Relaxed surfaces of HfNbInC (P-6m2)

Miller indices refer to the conventional cell with roughly a = 3.2 Å, c = 14.8 Å. A slab's termination, or an adsorbate's site, needn't be the most stable one. Unless it was free, the lattice is the bulk crystal's, which may come from another functional.

A (0001) slab (2 C, 2 Hf, 2 In and 2 Nb atoms), relaxed in r2SCAN with the first 3 atoms held:
8
Lattice="3.2185 0 0 -1.6093 2.7873 0 0 0 27.2562" pbc="T T F"
In 0 1.858 12.376
Nb 1.609 0.929 14.781
C 0 0 16.005
Hf 0 1.858 7.514
C 0 0 8.772
Nb 1.609 0.929 9.968
Hf 0 1.858 17.256
In 1.609 0.929 19.791

A (10-10) slab (8 C, 8 Hf, 8 In and 8 Nb atoms), relaxed in r2SCAN with the first 16 atoms held:
32
Lattice="3.2185 0 0 0 14.761 0 0 0 27.0785" pbc="T T F"
In 1.609 0 11.216
Nb 1.609 4.975 11.216
Nb 1.609 9.786 11.216
C 0 3.752 12.146
C 0 11.009 12.146
Hf 1.609 2.505 13.075
In 1.609 7.38 13.075
Hf 1.609 12.256 13.075
In 0 0 14.004
Nb 0 4.975 14.004
Nb 0 9.786 14.004
C 1.609 3.752 14.933
C 1.609 11.009 14.933
Hf 0 2.505 15.862
In 0 7.38 15.862
Hf 0 12.256 15.862
In 1.609 7.38 7.572
Nb 0 5.021 8.7
Nb 0 9.74 8.7
C 1.609 3.714 9.263
C 1.609 11.047 9.263
Hf 0 2.53 10.251
Hf 0 12.23 10.251
In 0 7.38 10.378
Nb 1.609 4.93 16.734
Nb 1.609 9.831 16.734
In 1.609 0 16.844
C 0 3.849 17.771
C 0 10.912 17.771
Hf 1.609 2.554 18.579
Hf 1.609 12.207 18.579
In 0 0 19.579
